Relaxed structures from a DFT study of a single Cu adatom on Cu(100) with Al in a quarter of its top layer

They can include metastable forms and reference structures, such as a clean host or a free molecule. Learned potentials proposed many of the starting structures, and made any amorphous part.

A clean slab (Al4Cu76), relaxed in r2SCAN+rVV10 with the first 32 atoms held:
80
Lattice="10.0709 0 0 0 10.0709 0 0 0 22.6" pbc="T T F"
Cu 0 0 2
Cu 2.518 0 2
Cu 5.035 0 2
Cu 7.553 0 2
Cu 0 2.518 2
Cu 2.518 2.518 2
Cu 5.035 2.518 2
Cu 7.553 2.518 2
Cu 0 5.035 2
Cu 2.518 5.035 2
Cu 5.035 5.035 2
Cu 7.553 5.035 2
Cu 0 7.553 2
Cu 2.518 7.553 2
Cu 5.035 7.553 2
Cu 7.553 7.553 2
Cu 1.259 1.259 3.78
Cu 3.776 1.259 3.78
Cu 6.294 1.259 3.78
Cu 8.812 1.259 3.78
Cu 1.259 3.776 3.78
Cu 3.776 3.776 3.78
Cu 6.294 3.776 3.78
Cu 8.812 3.776 3.78
Cu 1.259 6.294 3.78
Cu 3.776 6.294 3.78
Cu 6.294 6.294 3.78
Cu 8.812 6.294 3.78
Cu 1.259 8.812 3.78
Cu 3.776 8.812 3.78
Cu 6.294 8.812 3.78
Cu 8.812 8.812 3.78
Cu 0 0 5.571
Cu 2.518 0 5.571
Cu 5.035 0 5.571
Cu 7.553 0 5.571
Cu 0 2.518 5.571
Cu 2.518 2.518 5.559
Cu 5.035 2.518 5.571
Cu 7.553 2.518 5.559
Cu 0 5.035 5.571
Cu 2.518 5.035 5.571
Cu 5.035 5.035 5.571
Cu 7.553 5.035 5.571
Cu 0 7.553 5.571
Cu 2.518 7.553 5.559
Cu 5.035 7.553 5.571
Cu 7.553 7.553 5.559
Cu 1.26 1.26 7.356
Cu 3.775 1.26 7.356
Cu 6.295 1.26 7.356
Cu 8.811 1.26 7.356
Cu 1.26 3.775 7.356
Cu 3.775 3.775 7.356
Cu 6.295 3.775 7.356
Cu 8.811 3.775 7.356
Cu 1.26 6.295 7.356
Cu 3.775 6.295 7.356
Cu 6.295 6.295 7.356
Cu 8.811 6.295 7.356
Cu 1.26 8.811 7.356
Cu 3.775 8.811 7.356
Cu 6.295 8.811 7.356
Cu 8.811 8.811 7.356
Cu 2.518 0 9.114
Cu 7.553 0 9.114
Cu 0 2.518 9.114
Cu 2.518 2.518 9.117
Cu 5.035 2.518 9.114
Cu 7.553 2.518 9.117
Cu 2.518 5.035 9.114
Cu 7.553 5.035 9.114
Cu 0 7.553 9.114
Cu 2.518 7.553 9.117
Cu 5.035 7.553 9.114
Cu 7.553 7.553 9.117
Al 0 0 9.213
Al 5.035 0 9.213
Al 0 5.035 9.213
Al 5.035 5.035 9.213

A clean slab (Al4Cu76), relaxed in PBEsol with the first 32 atoms held:
80
Lattice="10.08 0 0 0 10.08 0 0 0 22.6203" pbc="T T F"
Cu 0 0 2.002
Cu 2.52 0 2.002
Cu 5.04 0 2.002
Cu 7.56 0 2.002
Cu 0 2.52 2.002
Cu 2.52 2.52 2.002
Cu 5.04 2.52 2.002
Cu 7.56 2.52 2.002
Cu 0 5.04 2.002
Cu 2.52 5.04 2.002
Cu 5.04 5.04 2.002
Cu 7.56 5.04 2.002
Cu 0 7.56 2.002
Cu 2.52 7.56 2.002
Cu 5.04 7.56 2.002
Cu 7.56 7.56 2.002
Cu 1.26 1.26 3.784
Cu 3.78 1.26 3.784
Cu 6.3 1.26 3.784
Cu 8.82 1.26 3.784
Cu 1.26 3.78 3.784
Cu 3.78 3.78 3.784
Cu 6.3 3.78 3.784
Cu 8.82 3.78 3.784
Cu 1.26 6.3 3.784
Cu 3.78 6.3 3.784
Cu 6.3 6.3 3.784
Cu 8.82 6.3 3.784
Cu 1.26 8.82 3.784
Cu 3.78 8.82 3.784
Cu 6.3 8.82 3.784
Cu 8.82 8.82 3.784
Cu 0 0 5.574
Cu 2.52 0 5.574
Cu 5.04 0 5.574
Cu 7.56 0 5.574
Cu 0 2.52 5.574
Cu 2.52 2.52 5.56
Cu 5.04 2.52 5.574
Cu 7.56 2.52 5.56
Cu 0 5.04 5.574
Cu 2.52 5.04 5.574
Cu 5.04 5.04 5.574
Cu 7.56 5.04 5.574
Cu 0 7.56 5.574
Cu 2.52 7.56 5.56
Cu 5.04 7.56 5.574
Cu 7.56 7.56 5.56
Cu 1.261 1.261 7.357
Cu 3.779 1.261 7.357
Cu 6.301 1.261 7.357
Cu 8.819 1.261 7.357
Cu 1.261 3.779 7.357
Cu 3.779 3.779 7.357
Cu 6.301 3.779 7.357
Cu 8.819 3.779 7.357
Cu 1.261 6.301 7.357
Cu 3.779 6.301 7.357
Cu 6.301 6.301 7.357
Cu 8.819 6.301 7.357
Cu 1.261 8.819 7.357
Cu 3.779 8.819 7.357
Cu 6.301 8.819 7.357
Cu 8.819 8.819 7.357
Cu 2.52 0 9.112
Cu 7.56 0 9.112
Cu 0 2.52 9.112
Cu 2.52 2.52 9.116
Cu 5.04 2.52 9.112
Cu 7.56 2.52 9.116
Cu 2.52 5.04 9.112
Cu 7.56 5.04 9.112
Cu 0 7.56 9.112
Cu 2.52 7.56 9.116
Cu 5.04 7.56 9.112
Cu 7.56 7.56 9.116
Al 0 0 9.211
Al 5.04 0 9.211
Al 0 5.04 9.211
Al 5.04 5.04 9.211

A clean slab (Al4Cu76), relaxed in RPBE with the first 32 atoms held:
80
Lattice="10.3891 0 0 0 10.3891 0 0 0 23.3142" pbc="T T F"
Cu 0 0 2.063
Cu 2.597 0 2.063
Cu 5.194 0 2.063
Cu 7.792 0 2.063
Cu 0 2.597 2.063
Cu 2.597 2.597 2.063
Cu 5.194 2.597 2.063
Cu 7.792 2.597 2.063
Cu 0 5.194 2.063
Cu 2.597 5.194 2.063
Cu 5.194 5.194 2.063
Cu 7.792 5.194 2.063
Cu 0 7.792 2.063
Cu 2.597 7.792 2.063
Cu 5.194 7.792 2.063
Cu 7.792 7.792 2.063
Cu 1.299 1.299 3.9
Cu 3.896 1.299 3.9
Cu 6.493 1.299 3.9
Cu 9.09 1.299 3.9
Cu 1.299 3.896 3.9
Cu 3.896 3.896 3.9
Cu 6.493 3.896 3.9
Cu 9.09 3.896 3.9
Cu 1.299 6.493 3.9
Cu 3.896 6.493 3.9
Cu 6.493 6.493 3.9
Cu 9.09 6.493 3.9
Cu 1.299 9.09 3.9
Cu 3.896 9.09 3.9
Cu 6.493 9.09 3.9
Cu 9.09 9.09 3.9
Cu 0 0 5.748
Cu 2.597 0 5.744
Cu 5.194 0 5.748
Cu 7.792 0 5.744
Cu 0 2.597 5.744
Cu 2.597 2.597 5.729
Cu 5.194 2.597 5.744
Cu 7.792 2.597 5.729
Cu 0 5.194 5.748
Cu 2.597 5.194 5.744
Cu 5.194 5.194 5.748
Cu 7.792 5.194 5.744
Cu 0 7.792 5.744
Cu 2.597 7.792 5.729
Cu 5.194 7.792 5.744
Cu 7.792 7.792 5.729
Cu 1.301 1.301 7.582
Cu 3.894 1.301 7.582
Cu 6.495 1.301 7.582
Cu 9.088 1.301 7.582
Cu 1.301 3.894 7.582
Cu 3.894 3.894 7.582
Cu 6.495 3.894 7.582
Cu 9.088 3.894 7.582
Cu 1.301 6.495 7.582
Cu 3.894 6.495 7.582
Cu 6.495 6.495 7.582
Cu 9.088 6.495 7.582
Cu 1.301 9.088 7.582
Cu 3.894 9.088 7.582
Cu 6.495 9.088 7.582
Cu 9.088 9.088 7.582
Al 0 0 9.433
Cu 2.597 0 9.391
Al 5.194 0 9.433
Cu 7.792 0 9.391
Cu 0 2.597 9.391
Cu 2.597 2.597 9.39
Cu 5.194 2.597 9.391
Cu 7.792 2.597 9.39
Al 0 5.194 9.433
Cu 2.597 5.194 9.391
Al 5.194 5.194 9.433
Cu 7.792 5.194 9.391
Cu 0 7.792 9.391
Cu 2.597 7.792 9.39
Cu 5.194 7.792 9.391
Cu 7.792 7.792 9.39
